Relaxed structures: P4/nmm ZrSiSe(001) on Fm-3m TiN(100)

5 cells of ZrSiSe(001) on 8 of TiN(100), with [2-10] along [001]; the film is strained by +4.9% and +4.9% in the plane and −4.5% along its normal. The learned potential PET-MAD placed the film on the substrate, for up to three pairs of terminations. DFT then relaxed up to 6 Å on each side of the interface, with the rest of the substrate held and the rest of the film rigid, and the same atoms of each slab alone.

The interface (48 N, 20 Se, 20 Si, 48 Ti and 20 Zr atoms), relaxed in r2SCAN+rVV10:
156
Lattice="5.9858 5.9858 0 -5.9858 5.9858 0 0 0 40.96" pbc="T T F"
N -2.991 2.993 6.539
N 0.001 2.993 6.539
N -5.984 5.985 6.539
N -2.992 5.985 6.539
N 0.001 5.985 6.539
N 2.994 5.985 6.539
N -2.992 8.978 6.539
N 0.001 8.978 6.539
Ti -1.496 4.487 6.722
Ti 1.496 4.487 6.722
Ti -4.489 7.48 6.722
Ti -1.496 7.48 6.722
Ti 1.496 7.48 6.722
Ti 4.489 7.48 6.722
Ti -1.496 10.473 6.722
Ti 1.496 10.473 6.722
Ti -0.002 2.991 8.723
Ti 2.991 2.991 8.723
N -1.497 4.488 8.703
N 1.496 4.488 8.703
Ti -2.995 5.984 8.723
Ti -0.002 5.984 8.723
Ti 2.991 5.984 8.723
Ti 5.984 5.984 8.723
N -4.49 7.481 8.703
N -1.497 7.481 8.703
N 1.496 7.481 8.703
N 4.489 7.481 8.703
Ti -0.002 8.977 8.723
Ti 2.991 8.977 8.723
N -1.497 10.473 8.703
N 1.496 10.473 8.703
Ti 1.494 1.496 10.803
N -0.001 2.992 10.832
N 2.992 2.992 10.832
Ti -1.499 4.489 10.803
Ti 1.494 4.489 10.803
Ti 4.487 4.489 10.803
N -2.993 5.984 10.832
N -0.001 5.984 10.832
N 2.992 5.984 10.832
N 5.985 5.984 10.832
Ti -1.499 7.482 10.803
Ti 1.494 7.482 10.803
Ti 4.487 7.482 10.803
N -0.001 8.977 10.832
N 2.992 8.977 10.832
Ti 1.494 10.475 10.803
N 1.494 1.5 12.907
Ti -2.999 3.002 12.946
N -1.494 4.49 12.906
N 1.495 4.489 12.923
N 4.483 4.488 12.907
Ti -3.003 5.981 12.946
N -1.498 7.482 12.905
N 1.496 7.477 12.907
N 4.488 7.482 12.905
Ti 0.008 8.982 12.946
N 1.495 10.475 12.883
Ti 0.003 11.962 12.947
Ti -0.009 2.986 12.961
Ti -0.008 5.992 12.961
Ti 2.998 5.992 12.961
Ti -2.988 8.971 12.961
Ti 1.482 1.541 15.032
Ti -1.453 4.501 15.03
Ti 4.443 4.477 15.032
Ti 1.507 7.437 15.031
Ti -1.499 7.483 15.028
Ti 4.489 7.481 15.028
Ti 1.493 10.475 14.981
N -2.992 2.995 15.06
N -0.007 2.998 15.094
N 2.986 2.987 15.094
Ti 1.495 4.489 15.071
N -2.997 5.987 15.06
N 0.003 5.991 15.094
N 2.997 5.98 15.094
N 5.982 5.983 15.061
N 0.001 8.976 15.061
Ti -5.968 5.971 17.043
Ti -3.008 5.966 17.041
Ti 0.012 8.995 17.042
Ti 2.973 8.992 17.04
N -1.497 1.497 17.136
N 1.468 1.474 17.148
N -1.52 4.517 17.145
N -1.499 7.482 17.136
N 1.522 7.504 17.146
N -1.476 10.448 17.149
N 1.495 10.473 17.064
Ti -0.056 3.003 17.154
N 1.494 4.49 17.224
Ti 0.007 6.04 17.152
Ti 3.045 5.978 17.154
Ti -3.004 8.925 17.155
Se -0.832 3.24 19.95
Se -4.498 4.52 20.044
Se 3.806 5.779 19.95
Se 0.22 6.833 19.95
Se -3.227 8.18 19.95
Zr 1.488 4.513 21.049
Zr 0.295 0.928 21.073
Zr -2.098 5.708 21.073
Zr 2.681 8.099 21.072
Zr -0.912 9.307 21.072
Si -1.505 1.521 23.139
Si 0.898 2.719 23.137
Si -2.689 3.905 23.14
Si 3.283 3.924 23.137
Si -0.307 5.104 23.137
Si -3.889 6.323 23.14
Si 2.078 6.309 23.137
Si -1.505 7.507 23.139
Si 0.88 8.692 23.14
Si -0.321 11.108 23.14
Zr -0.906 3.317 25.264
Zr -4.498 4.514 25.264
Zr 3.882 5.711 25.264
Zr 0.291 6.909 25.264
Zr -3.301 8.106 25.264
Se 0.291 0.921 26.206
Se 1.488 4.512 26.206
Se -2.104 5.709 26.206
Se 2.685 8.104 26.206
Se -0.906 9.301 26.206
Se -0.907 3.315 28.226
Se -4.498 4.513 28.226
Se 3.882 5.71 28.226
Se 0.29 6.907 28.226
Se -3.301 8.104 28.226
Zr 0.291 0.922 29.167
Zr 1.488 4.513 29.167
Zr -2.103 5.711 29.167
Zr 2.685 8.105 29.167
Zr -0.906 9.302 29.167
Si -1.508 1.524 31.283
Si 0.888 2.721 31.282
Si -2.703 3.918 31.282
Si 3.281 3.918 31.283
Si -0.311 5.115 31.283
Si -3.902 6.313 31.283
Si 2.086 6.312 31.282
Si -1.506 7.509 31.282
Si 0.886 8.707 31.283
Si -0.309 11.101 31.282
Zr -0.908 3.322 33.398
Zr -4.5 4.519 33.398
Zr 3.88 5.716 33.398
Zr 0.289 6.913 33.398
Zr -3.303 8.11 33.398
Se 0.29 0.927 34.423
Se 1.487 4.518 34.423
Se -2.104 5.716 34.423
Se 2.684 8.11 34.423
Se -0.907 9.307 34.423

The strained slab of P4/nmm ZrSiSe(001) alone (20 Se, 20 Si and 20 Zr atoms), relaxed in r2SCAN+rVV10:
60
Lattice="5.9858 5.9858 0 -5.9858 5.9858 0 0 0 28" pbc="T T F"
Se -0.906 3.318 6.765
Se -4.497 4.515 6.764
Se 3.883 5.713 6.765
Se 0.291 6.91 6.765
Se -3.3 8.107 6.765
Zr 0.291 0.924 7.819
Zr 1.488 4.515 7.819
Zr -2.103 5.713 7.819
Zr 2.685 8.107 7.819
Zr -0.906 9.304 7.819
Si -1.506 1.521 9.923
Si 0.89 2.72 9.923
Si -2.701 3.917 9.923
Si 3.283 3.916 9.923
Si -0.309 5.113 9.923
Si -3.9 6.31 9.923
Si 2.087 6.312 9.923
Si -1.504 7.509 9.923
Si 0.889 8.704 9.923
Si -0.307 11.1 9.923
Zr -0.906 3.317 12.051
Zr -4.497 4.514 12.051
Zr 3.883 5.712 12.051
Zr 0.291 6.909 12.051
Zr -3.3 8.106 12.051
Se 0.291 0.921 12.993
Se 1.488 4.512 12.993
Se -2.103 5.71 12.993
Se 2.686 8.104 12.993
Se -0.906 9.301 12.993
Se -0.906 3.316 15.013
Se -4.497 4.513 15.013
Se 3.883 5.71 15.013
Se 0.291 6.907 15.013
Se -3.3 8.104 15.013
Zr 0.292 0.922 15.953
Zr 1.489 4.514 15.953
Zr -2.103 5.711 15.953
Zr 2.686 8.105 15.953
Zr -0.906 9.302 15.953
Si -1.507 1.524 18.07
Si 0.889 2.721 18.069
Si -2.703 3.918 18.069
Si 3.281 3.918 18.07
Si -0.31 5.116 18.07
Si -3.901 6.313 18.07
Si 2.086 6.312 18.069
Si -1.505 7.509 18.069
Si 0.887 8.707 18.07
Si -0.308 11.101 18.069
Zr -0.908 3.322 20.185
Zr -4.499 4.519 20.185
Zr 3.881 5.716 20.185
Zr 0.289 6.913 20.185
Zr -3.302 8.111 20.185
Se 0.291 0.927 21.21
Se 1.488 4.519 21.21
Se -2.104 5.716 21.21
Se 2.685 8.11 21.21
Se -0.906 9.307 21.21
